Relaxed surfaces of SrCu2O2 (I41/amd)

Miller indices refer to the conventional cell with roughly a = 5.5 Å, c = 9.8 Å. A slab's termination, or an adsorbate's site, needn't be the most stable one. Unless it was free, the lattice is the bulk crystal's, which may come from another functional.

A (001) slab (24 Cu, 24 O and 12 Sr atoms), relaxed in r2SCAN:
60
Lattice="7.7206 0 0 0 7.7206 0 0 0 30.0923" pbc="T T F"
Sr 6.756 2.895 7.606
O 0.696 1.235 7.823
O 5.095 4.555 7.823
Cu 7.636 0.117 8.996
Cu 1.813 2.015 8.997
Cu 3.978 3.775 8.997
Cu 5.875 5.673 8.996
O 6.756 2.895 10.013
Sr 4.664 0.804 10.163
O 2.895 2.895 10.179
Sr 1.127 4.987 10.163
O 6.756 6.756 10.177
O 2.895 6.756 10.374
Cu 7.694 1.954 11.281
Cu 5.817 3.836 11.281
Cu 1.907 0.021 11.544
Cu 3.883 5.769 11.544
O 4.822 0.967 12.555
O 0.867 1.057 12.622
Sr 2.895 2.895 12.617
O 4.924 4.734 12.622
O 0.968 4.824 12.555
Sr 6.756 6.756 12.617
Cu 5.792 1.933 13.783
Cu 7.719 3.857 13.783
Cu 1.944 5.803 13.767
Cu 3.846 7.708 13.767
Sr 0.952 0.965 15.046
O 6.756 2.895 15.016
Sr 4.839 4.825 15.046
O 2.895 6.756 15.016
O 2.895 2.895 15.076
O 6.756 6.756 15.076
Cu 3.846 1.943 16.325
Cu 1.944 3.848 16.325
Cu 7.719 5.794 16.309
Cu 5.792 7.717 16.309
O 0.867 0.873 17.47
O 4.822 0.963 17.537
Sr 6.756 2.895 17.476
O 0.968 4.827 17.537
O 4.924 4.917 17.47
Sr 2.895 6.756 17.476
Cu 1.907 1.909 18.549
Cu 3.883 3.882 18.549
Cu 5.817 5.814 18.812
Cu 7.694 7.697 18.812
O 2.895 2.895 19.718
Sr 4.664 1.126 19.93
O 6.756 2.895 19.915
Sr 1.127 4.664 19.93
O 2.895 6.756 19.913
O 6.756 6.756 20.08
Cu 7.636 1.813 21.096
Cu 5.875 3.978 21.096
Cu 3.978 5.875 21.095
Cu 1.813 7.636 21.095
O 0.696 0.695 22.27
O 5.095 5.095 22.27
Sr 6.756 6.756 22.486

A (100) slab (24 Cu, 24 O and 12 Sr atoms), relaxed in r2SCAN with the first 22 atoms held:
60
Lattice="5.4593 0 0 0 9.7949 0 0 0 31.7779" pbc="T T F"
Cu 4.094 2.449 13.159
Cu 1.365 7.346 13.159
Sr 1.365 1.224 14.524
O 4.094 1.225 14.524
O 1.365 3.674 14.524
Cu 0 4.897 14.524
Cu 2.73 4.897 14.524
O 4.094 6.121 14.524
O 1.365 8.569 14.524
Sr 4.094 8.571 14.524
Cu 4.094 2.449 15.889
Cu 1.365 7.346 15.889
Cu 0 0 17.254
Cu 2.73 0 17.254
O 1.365 1.223 17.254
Sr 1.365 3.673 17.254
O 4.094 3.672 17.254
O 1.365 6.123 17.254
Sr 4.094 6.122 17.254
O 4.094 8.572 17.254
Cu 4.094 2.449 18.619
Cu 1.365 7.346 18.619
Cu 4.094 3.107 8.5
O 4.094 1.28 8.91
Cu 2.737 5.011 9.006
Cu 5.452 5.011 9.006
Sr 1.365 1.346 9.064
Sr 4.094 8.595 9.101
O 1.365 8.792 9.113
O 1.365 3.83 9.179
O 4.094 6.198 9.186
Cu 1.365 7.513 10.393
Cu 4.094 2.107 10.646
O 1.365 1.283 11.737
O 1.365 6.21 11.718
Cu 2.736 0.053 11.751
Cu 5.453 0.053 11.751
O 4.094 3.63 11.777
Sr 1.365 3.74 11.79
Sr 4.094 6.133 11.784
O 4.094 8.605 11.806
Sr 1.365 1.235 19.994
O 1.365 3.708 19.972
Cu 0.006 4.951 20.027
Cu 2.724 4.951 20.027
O 4.094 6.181 20.041
O 1.365 8.527 20.001
Sr 4.094 8.638 19.988
O 4.094 1.312 20.059
Cu 1.365 7.004 21.132
Cu 4.094 2.616 21.385
O 1.365 1.3 22.592
O 4.094 8.727 22.599
Sr 1.365 3.697 22.677
O 4.094 3.894 22.665
Sr 4.094 6.244 22.714
Cu 0.008 0.113 22.772
Cu 2.722 0.113 22.772
O 1.365 6.177 22.867
Cu 1.365 8.005 23.278
